Relaxed surfaces of CsCuGeS4 (P42/mnm)

Miller indices refer to the conventional cell with roughly a = 8.6 Å, c = 12.0 Å. A slab's termination, or an adsorbate's site, needn't be the most stable one. Unless it was free, the lattice is the bulk crystal's, which may come from another functional.

A (001) slab (4 Cs, 4 Cu, 4 Ge and 16 S atoms), relaxed in r2SCAN:
28
Lattice="8.6987 0 0 0 8.6987 0 0 0 28.4567" pbc="T T F"
Cs 4.349 0 8.573
S 7.609 1.122 9.59
S 1.09 7.577 9.59
Cu 0 0 11.182
Ge 6.58 2.227 11.196
S 2.121 4.277 11.16
Cu 4.349 4.349 11.247
S 6.577 4.422 11.16
Ge 2.119 6.472 11.196
S 4.365 2.127 11.28
S 4.334 6.572 11.28
S 7.644 1.133 12.787
S 1.055 7.566 12.787
Cs 0 4.349 14.19
Cs 4.349 0 14.267
S 3.295 3.217 15.669
S 5.404 5.482 15.669
Cu 0 0 17.21
S 0.016 2.222 17.176
S 8.683 6.476 17.176
S 6.471 0.072 17.297
Ge 2.23 2.123 17.26
Cu 4.349 4.349 17.275
Ge 6.469 6.576 17.26
S 2.228 8.626 17.297
S 3.259 3.228 18.867
S 5.439 5.471 18.867
Cs 0 4.349 19.884

A (001) slab (4 Cs, 4 Cu, 4 Ge and 16 S atoms), relaxed in r2SCAN with the first 14 atoms held:
28
Lattice="8.6987 0 0 0 8.6987 0 0 0 27.0368" pbc="T T F"
Cu 0 0 11.209
S 4.321 2.118 11.209
Ge 6.526 2.172 11.209
S 2.118 4.321 11.209
Cu 4.349 4.349 11.209
S 6.581 4.378 11.209
Ge 2.172 6.526 11.209
S 4.378 6.581 11.209
S 7.599 1.099 12.808
S 1.099 7.599 12.808
Cs 4.349 0 14.228
Cs 0 4.349 14.228
S 3.25 3.25 15.648
S 5.449 5.449 15.648
Cs 4.349 0 8.637
Cs 0 4.349 8.637
S 7.565 1.133 9.543
S 1.133 7.565 9.543
Cu 0 0 17.179
S 6.471 0.027 17.204
S 8.672 2.227 17.204
Cu 4.349 4.349 17.241
S 0.027 6.471 17.204
S 2.227 8.672 17.204
Ge 2.175 2.175 17.26
Ge 6.524 6.524 17.26
S 3.263 3.263 18.829
S 5.436 5.436 18.829

A (112) slab (12 Cs, 12 Cu, 12 Ge and 48 S atoms), relaxed in r2SCAN:
84
Lattice="12.3019 0 0 0 17.239 0 0 0 29.459" pbc="T T F"
Ge 0 5.954 7.723
S 0 3.764 7.995
S 5.135 5.4 9.156
S 7.167 5.4 9.156
S 1.548 11.367 9.425
S 10.754 11.367 9.425
S 4.609 13.63 9.456
S 7.692 13.63 9.456
S 0 6.123 9.979
Cu 0 3.903 10.209
S 0 1.669 10.325
Cu 6.151 3.993 10.481
Cs 3.03 8.205 10.509
Cs 9.272 8.205 10.509
Ge 3.075 12.491 10.538
Ge 9.227 12.491 10.538
Cu 0 12.49 10.565
Cu 6.151 12.5 10.598
Cs 3.061 16.813 10.58
Cs 9.241 16.813 10.58
S 4.504 2.889 11.466
S 7.798 2.889 11.466
S 4.577 11.34 11.685
S 7.725 11.34 11.685
S 1.561 13.652 11.658
S 10.741 13.652 11.658
Ge 0 1.859 12.523
Ge 6.151 1.862 12.528
S 0 4.061 12.45
S 6.151 16.885 12.499
S 1.591 0.805 13.645
S 10.711 0.805 13.645
S 4.597 7.169 13.598
S 7.705 7.169 13.598
S 1.559 9.427 13.596
S 10.743 9.427 13.596
S 6.151 1.914 14.739
Cs 3.057 3.995 14.658
Cs 9.245 3.995 14.658
Cu 0 8.301 14.729
Ge 3.079 8.301 14.729
Cu 6.151 8.301 14.729
Ge 9.223 8.301 14.729
S 6.151 14.688 14.72
Cu 0 16.921 14.729
Cu 6.151 16.921 14.729
Cs 3.057 12.607 14.801
Cs 9.245 12.607 14.801
S 1.591 15.797 15.814
S 10.711 15.797 15.814
S 1.559 7.175 15.863
S 10.743 7.175 15.863
S 4.597 9.434 15.861
S 7.705 9.434 15.861
Ge 0 14.743 16.936
Ge 6.151 14.74 16.931
S 0 12.541 17.009
S 6.151 16.956 16.96
S 1.561 2.95 17.801
S 10.741 2.95 17.801
S 4.577 5.262 17.774
S 7.725 5.262 17.774
S 4.504 13.714 17.993
S 7.798 13.714 17.993
Cu 0 4.112 18.894
Ge 3.075 4.112 18.921
Cu 6.151 4.102 18.861
Ge 9.227 4.112 18.921
Cs 3.061 17.028 18.879
Cs 9.241 17.028 18.879
Cs 3.03 8.397 18.95
Cs 9.272 8.397 18.95
Cu 6.151 12.609 18.978
S 0 14.933 19.134
Cu 0 12.699 19.25
S 0 10.479 19.48
S 4.609 2.972 20.003
S 7.692 2.972 20.003
S 1.548 5.235 20.034
S 10.754 5.235 20.034
S 5.135 11.203 20.303
S 7.167 11.203 20.303
S 0 12.838 21.464
Ge 0 10.648 21.736

A (113) slab (16 Cs, 16 Cu, 16 Ge and 64 S atoms), relaxed in r2SCAN with the first 66 atoms held:
112
Lattice="12.3019 0 0 6.1509 22.0534 0 0 0 32.896" pbc="T T F"
S 10.747 19.338 12.757
S 13.857 19.338 12.757
S 12.302 13.937 12.898
S 7.709 21.55 13.221
S 16.895 21.55 13.221
S 4.553 10.457 13.265
S 7.749 10.457 13.265
Cs 9.226 15.987 13.253
Cs 15.377 15.987 13.253
S 6.151 7.039 13.59
Ge 6.151 9.184 14.097
Ge 12.302 9.189 14.094
Cu 6.151 20.213 14.096
Ge 9.23 20.213 14.096
Cu 12.302 20.213 14.096
Ge 15.374 20.213 14.096
S 12.302 11.335 14.601
Cs 3.075 2.387 14.938
Cs 9.226 2.387 14.938
S 10.704 7.917 14.927
S 13.9 7.917 14.927
S 7.709 18.877 14.97
S 16.895 18.877 14.97
S 6.151 4.437 15.293
S 10.747 21.089 15.434
S 13.857 21.089 15.434
Cu 6.151 6.613 15.78
Cu 12.302 6.613 15.78
S 4.596 14.191 16.126
S 7.706 14.191 16.126
S 6.151 8.79 16.266
S 1.598 5.31 16.633
S 10.704 5.31 16.633
Cs 3.075 10.84 16.622
Cs 9.226 10.84 16.622
S 10.744 16.404 16.589
S 13.86 16.404 16.589
S 12.302 1.892 16.958
Ge 6.151 4.043 17.462
Ge 12.302 4.037 17.466
Cu 6.151 15.067 17.464
Ge 9.223 15.067 17.464
Cu 12.302 15.067 17.464
Ge 15.381 15.067 17.464
S 6.151 6.188 17.969
S 4.553 2.77 18.295
S 7.749 2.77 18.295
S 10.744 13.73 18.339
S 13.86 13.73 18.339
Cs 9.226 19.293 18.306
Cs 15.377 19.293 18.306
S 6.151 21.343 18.661
S 4.596 15.942 18.802
S 7.706 15.942 18.802
Cu 6.151 1.467 19.148
Cu 12.302 1.467 19.148
S 10.747 9.044 19.494
S 13.857 9.044 19.494
S 12.302 3.643 19.635
S 4.553 0.163 20.001
S 7.749 0.163 20.001
Cs 3.075 5.693 19.99
Cs 9.226 5.693 19.99
S 4.593 11.257 19.957
S 7.709 11.257 19.957
S 12.302 18.799 20.327
S 11.284 18.682 8.333
S 13.32 18.682 8.333
Cu 12.302 17.011 9.313
S 1.554 2.4 9.472
S 10.748 2.4 9.472
S 4.599 4.654 9.894
S 7.703 4.654 9.894
S 10.672 15.69 9.975
S 13.932 15.69 9.975
Cs 9.422 21.275 10.021
Cs 15.182 21.275 10.021
S 12.302 12.24 10.243
Ge 12.302 14.387 10.714
Ge 3.071 3.335 10.761
Ge 9.231 3.335 10.761
Cu 12.302 3.288 10.8
Cu 6.151 3.352 10.814
S 5.137 13.392 11.488
S 7.165 13.392 11.488
Cs 3.06 7.554 11.647
Cs 9.242 7.554 11.647
S 4.593 2.012 11.681
S 7.709 2.012 11.681
S 12.302 9.577 11.919
S 1.556 4.227 12.097
S 10.746 4.227 12.097
Cu 12.302 11.773 12.406
Cu 6.151 11.753 12.514
Ge 3.074 9.915 20.843
Cu 6.151 9.901 20.801
Ge 9.228 9.915 20.843
Cu 12.302 9.949 20.812
Ge 6.151 20.843 20.87
Ge 12.302 20.954 20.867
S 12.302 0.947 21.299
Cs 9.399 14.084 21.561
Cs 15.205 14.084 21.561
S 4.599 8.579 21.692
S 7.703 8.579 21.692
S 12.302 16.091 22.146
S 10.75 10.806 22.159
S 13.854 10.806 22.159
Cu 12.302 18.317 22.511
S 12.302 20.47 23.004
Ge 12.302 15.722 24.383
S 12.302 17.891 24.698
